Relaxed surfaces of LaRuGa3 (I4mm)

Miller indices refer to the conventional cell with roughly a = 4.3 Å, c = 10.4 Å. A slab's termination, or an adsorbate's site, needn't be the most stable one. Unless it was free, the lattice is the bulk crystal's, which may come from another functional.

A (213) slab (21 Ga, 7 La and 7 Ru atoms), relaxed in r2SCAN+rVV10 with the first 13 atoms held:
35
Lattice="6.1603 0 0 1.4753 9.4185 0 0 0 27.2276" pbc="T T F"
Ga 3.813 5.192 11.527
Ga 1.654 3.601 11.602
Ga 1.654 6.496 12.444
Ru 5.945 4.859 12.675
La 4.742 7.942 12.869
Ga 2.338 1.564 13.21
Ga 1.654 9.391 13.285
Ga 6.339 2.867 14.127
Ru 4.469 1.23 14.358
La 3.267 4.313 14.552
Ga 2.338 7.353 14.893
Ga 6.339 5.762 14.968
Ga 6.339 8.657 15.81
La 0.278 0.291 8.203
Ga 5.275 3.207 8.222
Ga 3.264 1.648 8.3
Ga 3.14 4.451 8.95
Ru 1.279 2.766 9.26
La 6.289 5.807 9.631
Ga 5.205 8.814 9.741
Ga 3.169 7.145 9.825
Ga 1.694 0.798 10.854
Ru 7.446 8.469 10.858
La 4.775 2.106 11.32
La 1.957 0.743 16.001
Ru 4.357 7.003 16.333
Ga 5.002 2.298 16.525
Ga 1.097 3.642 16.817
Ga 3.97 4.961 17.599
Ru 1.94 8.739 17.724
Ru 3.085 2.704 17.957
La 7.051 6.508 18.071
Ga 4.551 0.582 18.519
Ga 4.165 8.034 18.532
Ga 1.434 1.248 19.045

A (001) slab (9 Ga, 3 La and 3 Ru atoms), relaxed in r2SCAN+rVV10 with the first 5 atoms held:
15
Lattice="4.2634 0 0 0 4.2634 0 0 0 30.1264" pbc="T T F"
Ga 2.132 2.132 13.192
La 0 0 14.257
Ru 2.132 2.132 15.636
Ga 2.132 0 16.934
Ga 0 2.132 16.934
Ga 0 0 7.804
La 2.132 2.132 9.083
Ru 0 0 10.195
Ga 2.132 0 11.578
Ga 0 2.132 11.578
Ga 0 0 18.651
La 2.132 2.132 19.381
Ru 0 0 21.161
Ga 2.132 0 22.126
Ga 0 2.132 22.126

A (215) slab (24 Ga, 8 La and 8 Ru atoms), relaxed in r2SCAN+rVV10 with the first 15 atoms held:
40
Lattice="8.6199 0 0 -3.3482 7.9431 0 0 0 27.3938" pbc="T T F"
Ga 1.182 6.081 11.73
La 3.389 3.472 12.092
Ga 3.78 6.645 12.099
Ru 3.194 0.169 12.294
Ga 5.585 0.87 12.443
Ga 6.639 3.603 13.156
La 0.226 0.994 13.519
Ga 0.617 4.168 13.525
Ru 5.303 5.634 13.721
Ga -0.927 6.336 13.869
Ga 3.476 1.126 14.582
La 2.335 6.46 14.945
Ga 6.073 1.69 14.951
Ru 2.14 3.157 15.147
Ga 4.53 3.859 15.295
Ga -0.972 3.721 8.827
Ga 2.256 3.214 8.933
Ga 4.85 3.778 9.265
La 4.575 0.461 9.429
Ru 0.916 5.164 9.443
Ga 3.368 5.913 9.496
Ga 7.791 0.505 10.177
Ga 1.651 1.184 10.603
Ru 6.437 2.539 10.682
La -2.008 5.988 10.818
Ga 0.226 3.37 11.128
Ga 5.463 6.712 15.911
La -0.971 4.067 16.231
Ga -0.48 7.252 16.453
Ga 1.166 1.54 16.653
Ru 7.5 0.572 17.06
Ga 2.28 4.323 17.336
La 4.372 1.73 17.654
Ga 4.86 4.854 17.875
Ru 0.484 5.873 18.192
Ga 2.678 6.922 18.158
Ga 7.222 2.18 18.89
Ru -1.561 4.602 18.939
La -2.408 7.469 18.998
Ga 0.807 3.51 19.242

A (112) slab (18 Ga, 6 La and 6 Ru atoms), relaxed in r2SCAN+rVV10 with the first 10 atoms held:
30
Lattice="6.0294 0 0 0 6.1603 0 0 0 29.9812" pbc="T T F"
Ga 0 0.863 13.078
La 3.015 1.792 13.599
Ga 1.507 4.864 13.595
Ga 4.522 4.864 13.595
Ru 0 2.994 14.274
Ga 3.015 5.548 15.707
La 0 0.316 16.228
Ga 1.507 3.388 16.224
Ga 4.522 3.388 16.224
Ru 3.015 1.519 16.903
Ga 0 3.779 7.893
Ga 1.554 1.691 8.266
Ga 4.475 1.691 8.266
La 3.015 4.833 8.449
Ru 0 5.997 8.906
Ga 3.015 2.384 10.493
Ga 1.447 0.279 10.9
Ga 4.582 0.279 10.9
La 0 3.377 11.091
Ru 3.015 4.587 11.573
Ga 1.619 2.001 18.838
Ga 4.41 2.001 18.838
Ga 0 4.179 18.835
La 3.015 5.092 18.75
Ru 0 0.357 19.778
Ru 3.015 0.878 20.769
Ga 1.338 2.626 21.421
Ga 4.692 2.626 21.421
Ga 3.015 4.745 21.838
La 0 5.673 21.989

A (112) slab (24 Ga, 8 La and 8 Ru atoms), relaxed in r2SCAN+rVV10 with the first 10 atoms held:
40
Lattice="6.0294 0 0 0 6.1603 0 0 0 35.2393" pbc="T T F"
Ga 3.015 5.548 15.707
La 0 0.316 16.228
Ga 1.507 3.388 16.224
Ga 4.522 3.388 16.224
Ru 3.015 1.519 16.903
Ga 0 4.072 18.336
Ga 1.507 1.913 18.853
Ga 4.522 1.913 18.853
La 3.015 5.001 18.857
Ru 0 0.043 19.532
Ga 0 3.797 7.898
Ga 1.547 1.709 8.274
Ga 4.483 1.709 8.274
La 3.015 4.844 8.436
Ru 0 6.012 8.924
Ga 3.015 2.407 10.501
Ga 1.45 0.308 10.907
Ga 4.579 0.308 10.907
La 0 3.396 11.109
Ru 3.015 4.614 11.559
Ga 0 0.863 13.096
La 3.015 1.805 13.615
Ga 1.536 4.881 13.587
Ga 4.494 4.881 13.587
Ru 0 3.007 14.272
Ga 3.015 2.611 20.927
Ga 1.401 0.59 21.531
Ga 4.628 0.59 21.531
La 0 3.53 21.537
Ru 3.015 4.881 21.844
La 3.015 2.178 23.948
Ga 1.677 5.219 23.893
Ga 4.353 5.219 23.893
Ga 0 1.294 24.032
Ru 0 3.691 24.909
Ru 3.015 4.231 25.899
Ga 1.324 5.99 26.449
Ga 4.706 5.99 26.449
Ga 3.015 1.943 27.017
La 0 2.847 27.118

A (102) slab (21 Ga, 7 La and 7 Ru atoms), relaxed in r2SCAN+rVV10 with the first 15 atoms held:
35
Lattice="4.2634 0 0 0 13.7168 0 0 0 26.4715" pbc="T T F"
Ru 0 2.689 11.16
Ga 2.132 6.308 11.31
La 2.132 0.284 11.972
Ga 2.132 3.706 11.966
Ga 2.132 10.564 11.966
Ru 2.132 8.222 12.829
Ga 0 11.841 12.98
Ga 0 2.381 13.636
La 0 5.817 13.642
Ga 0 9.239 13.636
Ru 0 0.039 14.499
Ga 2.132 3.658 14.65
Ga 2.132 1.056 15.306
Ga 2.132 7.914 15.306
La 2.132 11.351 15.312
Ga 0 6.181 7.715
Ga 2.132 8.49 8.175
Ru 2.132 6.143 8.785
Ga 2.132 13.048 8.782
La 2.132 3.146 8.86
Ru 2.132 10.664 9.448
Ga 0 0.777 9.545
Ga 0 11.802 10.153
Ga 0 5.097 10.25
La 0 8.56 10.523
Ru 2.132 5.54 16.214
Ga 0 9.24 16.272
La 0 3.153 16.887
Ga 0 6.633 16.991
Ga 0 13.304 17.01
Ga 2.132 0.953 17.938
Ru 0 10.933 18.01
La 2.132 8.971 18.529
Ga 2.132 12.121 18.537
Ga 2.132 5.69 18.586

A (103) slab (18 Ga, 6 La and 6 Ru atoms), relaxed in r2SCAN+rVV10 with the first 10 atoms held:
30
Lattice="4.2634 0 0 -2.1317 8.3522 0 0 0 30.7227" pbc="T T F"
Ga 0 3.587 13.305
Ru 0 1.12 13.682
La 0 6.953 13.997
Ga 2.132 4.636 14.553
Ga 2.132 1.955 14.676
Ga 0 0.323 16.047
Ru 2.132 6.208 16.424
La 0 3.689 16.74
Ga 2.132 1.371 17.295
Ga 0 7.043 17.418
Ga 2.131 1.444 7.997
Ru -0.001 7.344 8.305
La 2.131 5.104 8.677
Ga -0.001 2.651 8.988
Ga 2.131 8.339 9.152
Ga 0 6.862 10.67
Ru 0 4.358 10.814
La 2.132 1.83 11.362
Ga 2.131 5.162 11.946
Ga 2.132 7.858 11.871
Ga 2.132 5.16 18.721
La 0 0.274 19.418
Ru 2.132 2.637 19.454
Ga 0 3.746 19.9
Ga 0.001 6.345 19.898
Ga 2.127 1.453 21.678
Ru -0.013 7.362 22.077
La 2.135 5.354 22.18
Ga -0.003 2.833 22.283
Ga -0.012 0.069 22.821

A (217) slab (27 Ga, 9 La and 9 Ru atoms), relaxed in r2SCAN+rVV10 with the first 18 atoms held:
45
Lattice="8.6199 0 0 -1.0544 9.4748 0 0 0 27.522" pbc="T T F"
La 7.792 4.704 11.639
Ga 3.476 1.346 11.93
Ru 1.085 2.039 12.115
Ga 2.421 4.106 12.528
Ga 5.019 3.436 12.603
La 6.737 0.75 12.834
Ga 1.367 6.867 13.126
Ru 7.597 7.56 13.311
Ga 1.367 0.152 13.724
Ga 2.91 8.957 13.798
La 4.629 6.27 14.03
Ga 0.313 2.912 14.322
Ru 6.542 3.606 14.506
Ga 7.878 5.673 14.919
Ga 1.856 5.003 14.994
La 3.574 2.316 15.226
Ga 6.824 8.433 15.517
Ru 4.433 9.126 15.702
Ga 2.99 7.746 9.029
Ga 0.965 5.463 9.105
La 2.785 2.698 9.296
Ga 5.568 9.393 9.528
Ru 4.264 0.673 9.661
Ga 5.831 2.686 10.003
Ga 8.256 1.937 10.138
Ga 4.743 5.168 10.539
La 0.215 8.69 10.649
Ru 2.453 6.063 10.798
Ga 6.007 7.345 11.312
Ga 3.503 8.26 11.489
Ga 6.831 1.745 16.156
Ga 0.79 1.096 16.251
La 1.282 7.833 16.299
Ga 5.661 4.436 16.656
Ru 3.255 5.164 17.089
Ga 4.601 7.218 17.225
La 0.415 3.933 17.514
Ga 7.112 6.376 17.479
Ga 4.68 0.489 17.799
Ru 2.464 1.338 18.043
Ga 3.672 3.314 18.525
La 7.183 9.16 18.728
Ga 2.279 6.329 18.933
Ru 0.016 7.175 19.232
Ga 1.609 8.973 19.564

A (101) slab (24 Ga, 8 La and 8 Ru atoms), relaxed in r2SCAN+rVV10 with the first 18 atoms held:
40
Lattice="6.1603 0 0 2.9506 8.0001 0 0 0 31.4914" pbc="T T F"
Ga 1.654 1.662 12.77
Ga 3.129 5.662 12.77
Ga 3.813 3.138 13.371
Ga 5.289 7.138 13.371
Ru 5.945 2.352 14.273
Ru 7.42 6.352 14.273
Ga 1.654 3.934 14.752
Ga 3.129 7.934 14.752
La 3.267 1.067 15.746
La 4.742 5.067 15.746
Ga 6.339 2.206 16.733
Ga 7.814 6.206 16.733
Ga 2.338 3.682 17.334
Ga 3.813 7.682 17.334
Ru 4.469 2.896 18.236
Ru 5.945 6.896 18.236
Ga 4.864 0.478 18.714
Ga 6.339 4.478 18.714
La 3.227 7.933 8.312
Ga 3.302 1.315 8.797
Ga 4.453 5.084 9.008
Ga 6.514 6.679 9.213
Ga 5.421 2.719 9.306
Ru 1.338 1.757 10.219
Ru 2.49 5.887 10.312
Ga 3.151 3.439 10.692
Ga 4.53 7.349 10.975
La 4.767 0.533 11.842
La 6.285 4.518 11.794
La 1.8 1.559 19.724
La 3.168 5.689 19.687
Ga 4.7 2.911 20.702
Ga 6.176 6.792 20.779
Ga 7.024 4.113 21.309
Ga 5.26 0.471 21.356
Ru 4.13 7.469 22.215
Ru 2.969 3.584 22.341
Ga 5.009 5.097 22.517
Ga 1.512 1.747 22.997
La 2.24 6.058 23.366
